Crystal record: Sc3GeS2 (P-3m1)

The starting structure is a guess, made by putting other elements into another crystal's structure, and relaxing or resizing it with learned potentials.

The DFT code relaxed the cell in r2SCAN, with the DFT code's soft PAW datasets, plane waves to 500 eV, Gaussian smearing of 0.1 eV. A copy was also relaxed with the hybrid HSE06.

Computing times, on virtual CPUs of a shared Intel Xeon server
Method | k-points | One run
r2SCAN | 11×11×4 | 46 s on 1 CPU
r2SCAN+D3(BJ)-ATM+SOC | 11×11×4 | 1.8 min on 1 CPU
HSE06 | 9×9×3 | 76 s on 2 CPUs
One run is the wall time to compute the 6-atom cell from scratch, at fixed geometry with those k-points, plus any analysis of its bands, orbitals and charges, which differs between methods.

The formation energy's elemental references include the S8 molecule. The plasma energy is the unscreened one, from the bands' slopes on the Fermi surface, which was sampled on a fine grid of its own, and not on the k-mesh. It is not the plasmon's energy, which is shifted by transitions between bands. Among metals that have been measured, Drude fits to optical data mostly come within 10% of such values for simple and noble metals. They are up to about 40% lower for transition metals and their compounds, and lower still for strongly correlated ones. The mean over directions is a root mean square. The resistivity is only the part that phonons cause in a perfect, ordered crystal, by the Boltzmann equation with harmonic phonons and no thermal expansion. In tests, half of 74 compounds measured 1.1 to 2 times r2SCAN's value, or 1.2 to 2.1 times PBEsol's, in part from their defects. A quarter measured more, carbides often several times as much, and a few about a third less than was computed. The mean over directions is the inverse of the mean conductivity, and is near a polycrystal's value. HSE06 tends to make a metal's bands too wide and its moments too large, so a GGA is often nearer to measurement.

data_Sc3GeS2
_symmetry_space_group_name_H-M 'P-3m1'
_symmetry_Int_Tables_number 164
_cell_length_a 3.761
_cell_length_b 3.761
_cell_length_c 9.26
_cell_angle_alpha 90
_cell_angle_beta 90
_cell_angle_gamma 120
loop_
_atom_site_label
_atom_site_fract_x
_atom_site_fract_y
_atom_site_fract_z
S1 0.6667 0.3333 0.1603
Sc1 0 0 0
Sc2 0.3333 0.6667 0.3331
Ge1 0 0 0.5

Property | r2SCAN | HSE06
Formation energy (eV/atom) | −1.746 | −1.664
Volume per atom (Å³) | 18.91 | 18.79
Resistivity from phonons at 300 K (mean over directions), in μΩ cm | 36.3 | n/a
Drude plasma energy (mean over directions), in eV | 3.67 | n/a

It has no band gap in r2SCAN, and the states at the Fermi level are mainly Sc d. It has none in HSE06 either.

At 0 K, r2SCAN finds no imaginary vibration in a supercell of 192 atoms.